Relaxed structures from a DFT study of the I2 stacking fault on (0001) in a random wurtzite Al0.917Sc0.083N alloy

They can include metastable forms and reference structures, such as a clean host or a free molecule. Learned potentials proposed many of the starting structures, and made any amorphous part.

The alloy (Al66N72Sc6), relaxed in r2SCAN:
144
Lattice="9.437 -5.4484 0 0 10.8969 0 1.5728 -0.9081 15.08" pbc="T T T"
Al 6.317 -1.843 0.246
Al 4.708 0.909 0.237
Al 3.106 3.64 0.25
Sc 6.299 3.634 0.193
Al 0.035 9.101 0.244
Al 3.105 9.06 0.247
Al 7.911 -4.522 0.286
Al 9.443 -1.821 0.263
Al 1.582 0.917 0.253
Al 7.874 0.868 0.25
Al 1.553 6.351 0.255
Al 4.672 6.372 0.267
N 6.4 -1.908 2.112
N 4.731 1.062 2.117
N 3.16 3.652 2.145
N 9.414 3.657 2.141
N 2.998 9.001 2.127
N 7.898 -4.553 2.19
N 9.462 -1.819 2.171
N 1.586 0.924 2.158
N 7.865 0.897 2.164
N 1.543 6.333 2.162
N 4.698 6.351 2.178
N 6.321 3.657 2.265
Sc 4.708 -0.913 2.709
Al 7.87 -0.94 2.731
Al 9.432 1.852 2.722
Al 1.599 4.526 2.736
Al 1.532 10.006 2.749
Al 9.452 -3.625 2.776
Al 6.316 1.841 2.787
Al 3.147 1.858 2.754
Al 4.729 4.54 2.782
Al 7.882 4.556 2.807
Al 3.103 7.231 2.765
Al 6.306 7.22 2.756
N 7.719 -0.991 4.624
N 9.444 1.969 4.623
N 1.698 4.474 4.633
N 9.44 -3.612 4.694
N 1.575 -0.847 4.657
N 3.168 1.811 4.673
N 6.311 1.798 4.703
N 4.767 4.522 4.689
N 7.875 4.574 4.727
N 6.264 7.229 4.695
N 3.131 7.257 4.686
N 4.683 -0.918 4.79
Sc 9.413 -0.006 5.233
Al 9.447 -5.421 5.307
Al 7.827 -2.756 5.287
Al 3.136 0.02 5.31
Al 6.254 -0.016 5.322
Al 1.605 2.708 5.29
Al 4.735 2.71 5.289
Al 7.868 2.757 5.295
Al 3.205 5.419 5.261
Al 6.301 5.44 5.334
Al 4.702 8.159 5.31
Al 1.582 8.252 5.256
N 3.263 5.368 7.146
N 9.446 -5.417 7.222
N 7.846 -2.733 7.208
N 3.145 0.037 7.216
N 6.274 -0.005 7.235
N 1.577 2.735 7.21
N 4.731 2.692 7.199
N 7.883 2.708 7.209
N 4.706 8.175 7.217
N 1.575 8.33 7.155
N 9.322 -0.06 7.284
N 6.319 5.437 7.309
Al 7.906 -4.514 7.838
Al 3.149 -1.762 7.817
Al 6.28 -1.821 7.822
Al 9.42 -1.847 7.837
Al 1.588 0.928 7.823
Al 4.714 0.9 7.827
Al 3.178 3.607 7.811
Al 6.3 3.567 7.81
Al 9.429 3.668 7.814
Sc 1.595 6.376 7.823
Al 4.709 6.368 7.802
Al 7.821 0.899 7.863
N 8.006 -4.454 9.745
N 3.121 -1.789 9.726
N 6.278 -1.823 9.722
N 9.464 -1.803 9.733
N 1.618 0.928 9.713
N 4.707 0.874 9.725
N 6.291 3.44 9.687
N 3.155 3.638 9.724
N 9.43 3.623 9.726
N 4.547 6.442 9.674
N 7.857 0.88 9.769
N 1.546 6.368 9.865
Sc 6.255 5.429 10.195
Al 9.518 -5.448 10.295
Al 4.681 -2.694 10.324
Al 7.886 -2.655 10.323
Al 3.148 0.003 10.331
Al 6.273 -0.012 10.333
Al 1.581 2.727 10.325
Al 4.697 2.668 10.321
Al 9.428 -0.009 10.351
Al 7.877 2.682 10.353
Al 3.107 5.446 10.366
Al 1.575 8.19 10.357
N 9.592 -5.513 12.166
N 4.72 -2.725 12.238
N 7.859 -2.561 12.209
N 3.171 -0.005 12.232
N 6.266 0.01 12.234
N 9.447 0.01 12.243
N 1.569 2.719 12.23
N 4.681 2.694 12.219
N 6.153 5.385 12.236
N 1.608 8.161 12.244
N 7.868 2.729 12.289
N 3.119 5.431 12.259
Sc 7.879 -4.547 12.768
Al 3.155 -1.807 12.834
Al 9.457 -1.784 12.835
Al 1.622 0.904 12.832
Al 4.712 0.906 12.83
Al 7.863 0.868 12.809
Al 3.133 3.623 12.838
Al 6.223 3.61 12.819
Al 9.503 3.631 12.813
Al 1.567 6.358 12.829
Al 4.666 6.351 12.843
Al 6.272 -1.785 12.852
N 3.165 -1.797 14.728
N 9.456 -1.844 14.735
N 7.873 0.753 14.68
N 1.596 0.927 14.739
N 4.716 0.917 14.728
N 3.117 3.634 14.739
N 6.153 3.696 14.697
N 9.573 3.717 14.687
N 1.562 6.365 14.745
N 4.683 6.363 14.739
N 6.277 -1.843 14.79
N 7.867 6.321 14.83

The alloy (Al66N72Sc6), relaxed in r2SCAN:
144
Lattice="9.437 -5.4484 0 0 10.8969 0 -1.5728 -0.9081 15.0732" pbc="T T T"
Al 4.707 0.917 0.242
Sc 6.292 3.646 0.177
Al 3.091 9.049 0.245
Al 7.916 -4.518 0.282
Al 6.334 -1.835 0.265
Al 1.584 0.908 0.261
Al 7.874 0.869 0.253
Al 0.018 3.624 0.255
Al 3.101 3.646 0.267
Al 1.551 6.348 0.262
Al 4.671 6.379 0.277
Al 0.032 9.089 0.258
N 2.97 -1.921 2.117
N 6.434 -1.878 2.142
N 4.729 1.071 2.123
N 0.057 3.613 2.149
N 7.906 -4.542 2.178
N 1.594 0.898 2.168
N 7.855 0.902 2.164
N 3.15 3.658 2.169
N 6.297 3.7 2.24
N 1.538 6.325 2.169
N 4.699 6.374 2.189
N -0.037 9.075 2.163
Sc 4.679 -0.928 2.649
Al 7.942 -0.932 2.736
Al 6.321 -3.655 2.755
Al 1.519 -0.921 2.766
Al 0.028 1.815 2.768
Al 3.145 1.855 2.765
Al 6.309 1.886 2.754
Al 1.59 4.532 2.767
Al 4.709 4.566 2.798
Al 7.874 4.568 2.783
Al 3.093 7.222 2.782
Al -0.014 7.262 2.757
N 8.002 -0.978 4.632
N 6.292 -3.624 4.685
N 4.569 -0.996 4.71
N 1.535 -0.911 4.681
N 0.029 1.809 4.68
N 3.16 1.811 4.685
N 6.304 1.954 4.652
N 1.63 4.521 4.678
N 4.712 4.57 4.721
N 7.877 4.597 4.683
N 3.112 7.228 4.708
N -0.01 7.264 4.68
Al 4.683 -2.771 5.306
Al 7.897 -2.748 5.282
Al 0.002 0.017 5.297
Al 3.09 -0.007 5.307
Sc 6.278 -0.019 5.258
Al 1.589 2.715 5.289
Al 4.72 2.753 5.293
Al 7.88 2.799 5.27
Al 0.068 5.424 5.252
Al 3.151 5.439 5.341
Al 6.298 5.465 5.302
Al 1.556 8.177 5.288
N 0.123 5.371 7.137
N 4.703 -2.744 7.223
N 7.868 -2.716 7.205
N 0.01 0.033 7.205
N 3.115 -0.001 7.225
N 1.586 2.696 7.198
N 4.734 2.706 7.208
N 7.869 2.878 7.167
N 6.298 5.473 7.22
N 1.561 8.19 7.198
N 6.18 -0.063 7.307
N 3.173 5.438 7.313
Al 7.882 -4.526 7.813
Al 6.275 -1.854 7.845
Al 3.136 -1.817 7.816
Al 1.567 0.904 7.828
Sc 7.89 0.926 7.829
Al 0.032 3.61 7.805
Al 3.154 3.568 7.811
Al 6.282 3.663 7.816
Al 1.564 6.378 7.792
Al 4.762 6.376 7.845
Al 0.006 9.136 7.817
Al 4.67 0.897 7.861
N 7.911 -4.524 9.706
N 3.131 -1.821 9.719
N 6.318 -1.807 9.738
N 1.56 0.875 9.725
N 3.145 3.441 9.687
N 0.009 3.639 9.719
N 6.282 3.622 9.727
N 1.398 6.449 9.666
N -0.024 9.109 9.725
N 4.706 0.88 9.77
N 4.86 6.44 9.751
N 7.836 0.92 9.867
Sc 3.105 5.431 10.19
Al 4.738 -2.656 10.324
Al 7.874 -2.724 10.322
Al 0.003 0.003 10.33
Al 3.124 -0.012 10.336
Al 6.28 -0.01 10.347
Al 1.55 2.67 10.318
Al 6.373 5.448 10.295
Al 1.536 8.206 10.325
Al 4.729 2.682 10.355
Al 7.866 2.741 10.354
Al -0.038 5.448 10.362
N 7.862 -2.73 12.226
N 4.711 -2.56 12.211
N 0.028 -0.006 12.23
N 3.119 0.009 12.239
N 6.299 0.01 12.24
N 1.535 2.694 12.214
N 7.899 2.712 12.239
N 3.007 5.387 12.232
N 6.447 5.385 12.166
N 1.575 8.173 12.24
N 4.72 2.731 12.293
N -0.025 5.431 12.251
Al 7.916 -4.545 12.828
Al 6.313 -1.784 12.831
Al 1.565 0.908 12.832
Al 4.717 0.867 12.808
Al 7.859 0.909 12.824
Al -0.01 3.625 12.832
Al 3.072 3.614 12.817
Al 6.361 3.631 12.812
Al 1.519 6.349 12.84
Sc 4.733 6.351 12.769
Al 0.007 9.088 12.832
Al 3.126 -1.786 12.861
N 7.894 -4.525 14.731
N 6.318 -1.843 14.73
N 4.726 0.754 14.679
N 1.568 0.921 14.731
N 7.854 0.913 14.739
N -0.024 3.636 14.729
N 2.997 3.705 14.695
N 6.433 3.717 14.686
N 1.534 6.358 14.732
N 0.012 9.095 14.725
N 3.13 -1.846 14.811
N 4.722 6.331 14.835

The alloy (Al66N72Sc6), relaxed in r2SCAN:
144
Lattice="9.437 -5.4484 0 0 10.8969 0 0 1.8161 15.0782" pbc="T T T"
Al 4.693 0.902 0.223
Sc 6.294 3.635 0.194
Al 1.565 6.348 0.243
Al 7.911 -4.511 0.27
Al 6.325 -1.829 0.265
Al 1.577 0.911 0.255
Al 7.874 0.869 0.251
Al 0.007 3.635 0.261
Al 3.097 3.643 0.262
Al 4.68 6.375 0.265
Al 0.037 9.09 0.254
Al 3.11 9.059 0.25
N 6.421 -1.872 2.146
N 4.69 1.046 2.092
N 1.576 6.327 2.139
N 3.007 8.997 2.133
N 1.57 0.905 2.161
N 7.859 0.908 2.164
N 0.028 3.643 2.164
N 9.412 3.626 2.163
N 3.14 3.655 2.168
N 4.723 6.352 2.174
N 7.898 6.364 2.162
N 6.311 3.653 2.272
Sc 4.705 -0.911 2.737
Al 6.266 1.819 2.745
Al 0.025 7.247 2.72
Al 7.907 -0.906 2.774
Al 0.012 1.838 2.756
Al 3.122 1.851 2.754
Al 1.58 4.544 2.766
Al 4.716 4.543 2.791
Al 7.882 4.581 2.765
Al 3.133 7.223 2.759
Al 6.32 7.244 2.758
Al 1.53 9.983 2.763
N 6.142 1.71 4.635
N 0.126 7.198 4.62
N 7.868 -0.891 4.695
N 3.111 1.809 4.674
N 0.009 1.874 4.66
N 1.595 4.535 4.679
N 4.727 4.529 4.704
N 7.884 4.693 4.659
N 3.199 7.239 4.673
N 6.291 7.286 4.697
N 1.561 9.991 4.684
N 4.686 -0.947 4.829
Sc 7.837 2.709 5.23
Al 1.636 8.146 5.246
Al 7.869 -2.707 5.292
Al 3.12 0.006 5.318
Al 6.264 -0.037 5.329
Al 1.573 2.74 5.287
Al 4.672 2.703 5.292
Al 0.033 5.433 5.288
Al 3.157 5.435 5.294
Al 6.292 5.476 5.295
Al 0.016 10.979 5.273
Al 4.728 8.146 5.356
N 1.695 8.095 7.133
N 7.87 -2.698 7.213
N 3.123 0.023 7.222
N 6.285 -0.008 7.239
N 4.694 2.714 7.212
N 1.58 2.756 7.197
N 3.158 5.417 7.202
N 6.306 5.43 7.209
N 0.007 5.46 7.208
N 0.003 11.056 7.168
N 7.75 2.66 7.282
N 4.748 8.149 7.329
Al 6.336 -1.795 7.846
Al 4.708 0.906 7.823
Al 7.855 0.878 7.847
Al 1.572 0.967 7.826
Al 0.018 3.648 7.81
Al 3.142 3.622 7.821
Al 1.608 6.335 7.808
Al 4.727 6.285 7.82
Al 7.853 6.39 7.816
Sc 0.023 9.099 7.82
Al 3.137 9.1 7.795
Al 6.245 3.618 7.854
N 1.545 0.939 9.731
N 4.704 0.905 9.723
N 7.895 0.924 9.738
N 0.046 3.65 9.704
N 3.133 3.597 9.72
N 4.719 6.16 9.694
N 7.854 6.348 9.728
N 1.584 6.365 9.721
N 2.972 9.172 9.669
N 6.435 -1.732 9.752
N 6.282 3.602 9.764
N 9.409 3.645 9.862
Sc 4.68 8.152 10.189
Al 7.947 -2.725 10.299
Al 3.107 0.034 10.323
Al 6.314 0.071 10.319
Al 1.575 2.729 10.332
Al 4.699 2.714 10.335
Al 3.123 5.391 10.319
Al 0.011 5.451 10.321
Al 7.854 2.717 10.35
Al 6.303 5.404 10.356
Al 1.535 8.173 10.364
Al 0 10.914 10.357
N 8.02 -2.788 12.17
N 3.147 0.001 12.235
N 9.434 -0.005 12.225
N 6.287 0.166 12.203
N 1.598 2.719 12.232
N 4.692 2.736 12.236
N 7.872 2.737 12.243
N 3.107 5.418 12.215
N 4.581 8.108 12.233
N 0.034 10.885 12.245
N 6.295 5.453 12.294
N 1.548 8.157 12.256
Sc 6.305 -1.817 12.764
Al 1.582 0.915 12.835
Al 7.884 0.942 12.831
Al 0.051 3.631 12.83
Al 3.135 3.633 12.831
Al 6.289 3.592 12.812
Al 9.432 3.634 12.828
Al 1.561 6.347 12.832
Al 4.648 6.335 12.819
Al 7.931 6.354 12.818
Al 3.096 9.077 12.839
Al 4.7 0.937 12.85
N 1.591 0.922 14.731
N 7.884 0.885 14.73
N 6.294 3.477 14.685
N 3.133 3.645 14.727
N 9.43 3.637 14.744
N 0.026 3.657 14.735
N 1.545 6.358 14.729
N 4.576 6.42 14.7
N 8.002 6.439 14.695
N 3.118 9.09 14.733
N 6.295 -1.835 14.829
N 4.707 0.877 14.786

The alloy (Al66N72Sc6), relaxed in r2SCAN:
144
Lattice="9.437 -5.4484 0 0 10.8969 0 -1.5728 0.9081 15.0775" pbc="T T T"
Al 4.699 0.909 0.236
Sc 6.293 3.643 0.197
Al 7.916 -4.522 0.289
Al 6.32 -1.837 0.261
Al 1.582 0.912 0.257
Al 7.873 0.868 0.292
Al 0.014 3.622 0.261
Al 3.092 3.643 0.268
Al 1.559 6.348 0.258
Al 4.671 6.379 0.27
Al 0.038 9.097 0.256
Al 3.11 9.061 0.25
N 6.411 -1.899 2.128
N 4.704 1.066 2.108
N 3.012 9.003 2.126
N 7.9 -4.559 2.188
N 1.585 0.908 2.159
N 7.856 0.899 2.243
N 0.042 3.607 2.158
N 3.125 3.661 2.17
N 1.56 6.331 2.157
N 4.699 6.369 2.173
N -0.02 9.094 2.159
N 6.29 3.687 2.264
Al 7.91 -0.98 2.746
Sc 4.717 -0.903 2.713
Al 0.034 7.288 2.742
Al 0.02 1.804 2.778
Al 3.128 1.861 2.763
Al 6.257 1.875 2.773
Al 1.565 4.544 2.773
Al 7.875 4.549 2.796
Al 4.687 4.569 2.78
Al 3.113 7.242 2.773
Al 6.314 7.222 2.755
Al 1.55 9.992 2.756
N 7.877 -1.102 4.618
N 0.141 7.353 4.625
N 1.621 -0.876 4.651
N 0.018 1.777 4.681
N 3.125 1.829 4.669
N 6.152 1.897 4.654
N 7.868 4.536 4.695
N 1.557 4.55 4.679
N 4.66 4.585 4.671
N 6.283 7.223 4.672
N 3.163 7.282 4.68
N 4.737 -0.902 4.784
Sc 7.87 0.874 5.16
Al 6.226 3.689 5.24
Al 0.055 9.134 5.234
Al 6.297 -1.875 5.287
Al 3.153 -1.811 5.3
Al 1.588 0.907 5.275
Al 4.679 0.93 5.309
Al 0.023 3.579 5.276
Al 3.128 3.637 5.266
Al 7.867 6.348 5.279
Al 1.609 6.37 5.276
Al 4.706 6.37 5.284
N 6.152 3.714 7.147
N 0.107 9.174 7.117
N 3.166 -1.817 7.223
N 6.312 -1.839 7.196
N 7.878 0.774 7.23
N 1.594 0.916 7.192
N 4.719 0.914 7.223
N 0.025 3.605 7.19
N 3.121 3.614 7.171
N 1.58 6.36 7.202
N 4.693 6.387 7.215
N 7.859 6.358 7.199
Al 4.749 -2.701 7.811
Al 7.887 -2.724 7.799
Al 0.02 0.036 7.795
Al 3.146 0 7.815
Al 6.286 -0.034 7.815
Al 1.58 2.709 7.803
Al 4.679 2.732 7.812
Sc 7.857 2.746 7.791
Al 0.028 5.407 7.818
Al 3.145 5.407 7.778
Al 6.259 5.48 7.804
Al 1.569 8.201 7.771
N 7.912 -2.708 9.703
N 4.849 -2.644 9.74
N -0.022 0.021 9.716
N 3.133 -0.005 9.725
N 6.312 0.02 9.725
N 1.571 2.688 9.714
N 4.721 2.696 9.741
N 3.149 5.273 9.676
N 0.017 5.445 9.738
N 6.287 5.441 9.726
N 1.413 8.25 9.664
N 7.831 2.737 9.854
Sc 3.106 7.245 10.246
Al 6.371 -3.63 10.301
Al 1.538 -0.882 10.327
Al 7.871 -0.905 10.328
Al 4.742 -0.841 10.329
Al 0.008 1.816 10.329
Al 3.137 1.806 10.337
Al 1.561 4.483 10.325
Al 6.283 1.809 10.364
Al 4.731 4.498 10.351
Al 7.866 4.553 10.36
Al -0.042 7.264 10.36
N 6.447 -3.697 12.171
N 1.577 -0.909 12.24
N 7.857 -0.913 12.234
N 4.718 -0.744 12.216
N 0.03 1.809 12.231
N 3.127 1.83 12.241
N 1.54 4.51 12.221
N 7.9 4.526 12.25
N 6.3 1.828 12.254
N 4.721 4.543 12.296
N 3.011 7.202 12.271
N -0.027 7.251 12.259
Sc 4.742 -2.726 12.783
Al 7.917 -2.729 12.83
Al 0.01 0.007 12.835
Al 6.312 0.036 12.848
Al 1.567 2.724 12.833
Al 4.721 2.685 12.826
Al 7.858 2.725 12.84
Al -0.011 5.44 12.832
Al 3.076 5.421 12.834
Al 6.359 5.445 12.817
Al 3.129 0.031 12.853
Al 1.515 8.171 12.851
N 7.89 -2.709 14.735
N 0.02 0.016 14.73
N 4.73 2.569 14.703
N 1.565 2.737 14.73
N -0.029 5.452 14.731
N 2.998 5.512 14.711
N 6.431 5.53 14.693
N 1.536 8.183 14.74
N 3.134 -0.027 14.79
N 6.314 -0.021 14.752
N 7.849 2.727 14.763
N 4.726 8.143 14.84

The alloy (Al66N72Sc6), relaxed in r2SCAN:
144
Lattice="9.437 -5.4484 0 0 10.8969 0 0 -1.8161 15.0788" pbc="T T T"
Al 4.697 0.909 0.234
Sc 6.293 3.645 0.19
Al 3.108 9.063 0.25
Al 7.915 -4.525 0.286
Al 6.324 -1.836 0.264
Al 1.584 0.908 0.258
Al 7.872 0.869 0.29
Al 0.013 3.624 0.265
Al 3.094 3.643 0.27
Al 1.559 6.348 0.26
Al 4.674 6.376 0.269
Al 0.038 9.097 0.253
N 3.007 -1.891 2.125
N 6.419 -1.898 2.131
N 4.698 1.065 2.105
N 7.9 -4.565 2.183
N 1.588 0.899 2.16
N 7.852 0.901 2.24
N 0.041 3.609 2.164
N 9.416 3.643 2.154
N 3.131 3.662 2.174
N 1.562 6.331 2.159
N 4.709 6.363 2.171
N 6.293 3.688 2.256
Sc 4.718 -0.906 2.705
Al 0.03 7.288 2.739
Al 6.32 -3.673 2.753
Al 7.911 -0.97 2.759
Al 1.54 -0.914 2.77
Al 0.021 1.796 2.762
Al 3.125 1.861 2.765
Al 6.25 1.88 2.763
Al 1.569 4.542 2.774
Al 7.877 4.543 2.798
Al 4.697 4.563 2.792
Al 3.125 7.242 2.757
N 7.879 -1.076 4.642
N 6.127 1.908 4.637
N 0.133 7.348 4.619
N 6.299 -3.667 4.67
N 1.596 -0.897 4.677
N 0.021 1.763 4.653
N 3.113 1.832 4.673
N 1.565 4.549 4.681
N 7.871 4.527 4.699
N 4.682 4.574 4.693
N 3.193 7.284 4.651
N 4.735 -0.906 4.772
Sc 7.837 0.919 5.17
Al 0.025 3.554 5.249
Al 1.632 6.39 5.227
Al 7.879 -4.553 5.266
Al 6.297 -1.868 5.296
Al 3.152 -1.818 5.292
Al 1.581 0.898 5.274
Al 4.666 0.922 5.292
Al 3.135 3.642 5.281
Al 6.251 3.677 5.274
Al 4.728 6.368 5.278
Al 0.029 9.106 5.283
N 0.019 3.486 7.145
N 1.676 6.446 7.112
N 7.882 -4.554 7.178
N 3.155 -1.813 7.204
N 6.305 -1.83 7.215
N 1.594 0.883 7.189
N 4.689 0.894 7.192
N 7.733 0.975 7.243
N 3.149 3.637 7.204
N 9.43 3.633 7.202
N 6.265 3.665 7.211
N 4.746 6.365 7.207
Al 7.874 -2.757 7.798
Al 4.719 -2.722 7.812
Al 0.017 0.004 7.794
Al 3.144 -0.016 7.809
Al 6.242 -0.009 7.83
Al 1.596 2.685 7.804
Al 4.716 2.689 7.784
Al 7.83 2.76 7.823
Sc 0.009 5.443 7.799
Al 3.149 5.482 7.763
Al 6.325 5.477 7.801
Al 1.586 8.202 7.8
N 4.704 -2.726 9.723
N 7.895 -2.696 9.71
N 0.044 0.02 9.7
N 3.137 -0.034 9.719
N 4.72 2.555 9.682
N 1.583 2.728 9.725
N 7.855 2.727 9.742
N 2.99 5.528 9.658
N 6.425 5.537 9.731
N 1.546 8.192 9.721
N 6.282 -0.035 9.757
N 9.409 0.008 9.86
Sc 4.684 4.528 10.246
Al 6.319 -3.557 10.32
Al 1.575 -0.908 10.33
Al 4.701 -0.92 10.345
Al 0.008 1.822 10.326
Al 3.128 1.763 10.322
Al 7.942 4.55 10.306
Al 3.11 7.292 10.327
Al 7.855 -0.913 10.366
Al 6.3 1.774 10.354
Al 9.435 1.828 10.361
Al 1.537 4.542 10.364
N 9.431 -3.635 12.233
N 6.294 -3.463 12.209
N 1.599 -0.914 12.232
N 4.695 -0.895 12.247
N 3.109 1.788 12.219
N 8.018 4.482 12.175
N 3.15 7.264 12.241
N 7.873 -0.896 12.255
N 6.291 1.819 12.299
N 1.548 4.527 12.262
N 4.585 4.481 12.271
N 0.034 7.25 12.25
Al 7.886 -2.687 12.848
Al 0.052 -0.002 12.834
Al 3.136 0.002 12.833
Al 6.292 -0.04 12.827
Al 9.431 0.001 12.841
Al 1.562 2.717 12.836
Al 4.647 2.699 12.832
Al 7.931 2.723 12.814
Sc 6.314 5.453 12.785
Al 1.582 8.18 12.834
Al 4.702 -2.694 12.854
Al 3.09 5.448 12.855
N 6.302 -0.155 14.704
N 0.026 0.016 14.74
N 3.136 0.015 14.73
N 1.543 2.727 14.736
N 4.569 2.788 14.708
N 8.004 2.807 14.689
N 3.11 5.459 14.744
N 1.592 8.188 14.727
N 4.709 -2.752 14.792
N 7.887 -2.745 14.752
N 9.423 0.002 14.764
N 6.3 5.421 14.841

The alloy (Al66N72Sc6), relaxed in r2SCAN:
144
Lattice="9.437 -5.4484 0 0 10.8969 0 1.5728 0.9081 15.0798" pbc="T T T"
Al 4.698 0.913 0.231
Sc 6.292 3.643 0.19
Al 7.916 -4.521 0.286
Al 6.327 -1.837 0.259
Al 9.449 -1.826 0.261
Al 1.582 0.911 0.26
Al 7.875 0.869 0.285
Al 3.095 3.642 0.267
Al 1.558 6.348 0.26
Al 4.672 6.377 0.271
Al 0.036 9.096 0.256
Al 3.106 9.061 0.254
N 6.424 -1.897 2.126
N 4.704 1.072 2.101
N 3.003 9.003 2.135
N 9.475 -1.841 2.158
N 1.583 0.905 2.165
N 7.859 0.901 2.229
N 9.411 3.642 2.157
N 3.133 3.657 2.168
N 1.559 6.328 2.16
N 7.899 6.341 2.183
N 4.703 6.366 2.177
N 6.291 3.684 2.255
Sc 4.724 -0.901 2.685
Al 9.466 1.837 2.746
Al 9.454 -3.644 2.777
Al 7.913 -0.966 2.757
Al 3.129 1.858 2.766
Al 6.264 1.872 2.764
Al 1.569 4.533 2.761
Al 4.695 4.562 2.787
Al 7.87 4.553 2.787
Al 3.114 7.238 2.769
Al 6.317 7.228 2.754
Al 1.534 9.988 2.766
N 7.883 -1.071 4.638
N 6.159 1.889 4.64
N 9.576 1.9 4.633
N 9.447 -3.667 4.68
N 4.752 -0.894 4.746
N 3.121 1.819 4.676
N 1.571 4.522 4.655
N 4.682 4.57 4.686
N 7.852 4.554 4.679
N 6.284 7.238 4.672
N 3.165 7.275 4.676
N 1.582 10.009 4.671
Sc 7.868 0.905 5.216
Al 1.614 6.332 5.244
Al 3.161 9.101 5.248
Al 6.301 -1.861 5.29
Al 9.464 -1.866 5.269
Al 1.574 0.904 5.281
Al 4.684 0.926 5.296
Al 3.141 3.631 5.274
Al 6.254 3.665 5.251
Al 9.433 3.681 5.255
Al 4.716 6.365 5.278
Al 7.86 6.36 5.281
N 1.587 6.213 7.141
N 3.233 9.164 7.131
N 6.322 -1.821 7.218
N 9.459 -1.837 7.181
N 1.566 0.906 7.201
N 4.729 0.921 7.207
N 3.165 3.61 7.187
N 6.267 3.619 7.166
N 9.303 3.705 7.155
N 4.722 6.366 7.204
N 7.843 6.384 7.21
N 7.872 0.902 7.307
Al 7.902 -2.703 7.806
Al 3.158 0.03 7.805
Al 6.284 -0.004 7.831
Al 9.45 -0.039 7.816
Al 1.595 2.723 7.796
Al 4.722 2.717 7.802
Al 7.821 2.734 7.829
Al 3.166 5.413 7.8
Al 6.289 5.413 7.776
Al 9.405 5.475 7.807
Sc 1.56 8.17 7.786
Al 4.713 8.205 7.772
N 8.001 -2.64 9.735
N 3.121 0.02 9.724
N 6.271 -0.008 9.739
N 9.475 0.021 9.725
N 1.621 2.74 9.701
N 4.716 2.694 9.715
N 6.294 5.28 9.675
N 9.43 5.441 9.728
N 3.156 5.452 9.722
N 4.561 8.253 9.666
N 7.863 2.703 9.756
N 1.54 8.181 9.85
Sc 6.256 7.252 10.246
Al 9.519 -3.63 10.302
Al 4.68 -0.883 10.338
Al 7.892 -0.836 10.325
Al 3.154 1.816 10.33
Al 6.28 1.807 10.341
Al 1.586 4.542 10.331
Al 4.703 4.49 10.32
Al 9.428 1.81 10.366
Al 7.873 4.504 10.356
Al 3.105 7.266 10.36
Al 1.573 9.999 10.358
N 9.594 -3.695 12.172
N 4.721 -0.909 12.249
N 7.867 -0.742 12.214
N 3.175 1.809 12.232
N 6.271 1.831 12.245
N 1.57 4.535 12.235
N 4.684 4.513 12.218
N 1.608 9.974 12.249
N 9.447 1.829 12.254
N 7.865 4.547 12.3
N 6.157 7.206 12.271
N 3.12 7.251 12.259
Sc 7.889 -2.724 12.784
Al 3.154 0.008 12.838
Al 9.461 0.037 12.846
Al 1.627 2.719 12.833
Al 4.711 2.726 12.832
Al 7.866 2.686 12.824
Al 3.136 5.442 12.836
Al 6.22 5.425 12.833
Al 9.506 5.446 12.817
Al 1.568 8.173 12.841
Al 6.275 0.031 12.856
Al 4.662 8.171 12.856
N 3.164 0.016 14.733
N 9.461 -0.021 14.748
N 7.877 2.569 14.7
N 1.599 2.74 14.737
N 4.709 2.738 14.729
N 3.117 5.451 14.736
N 6.142 5.514 14.71
N 9.577 5.531 14.693
N 4.681 8.183 14.747
N 7.871 -2.753 14.841
N 6.281 -0.028 14.798
N 1.56 8.176 14.762
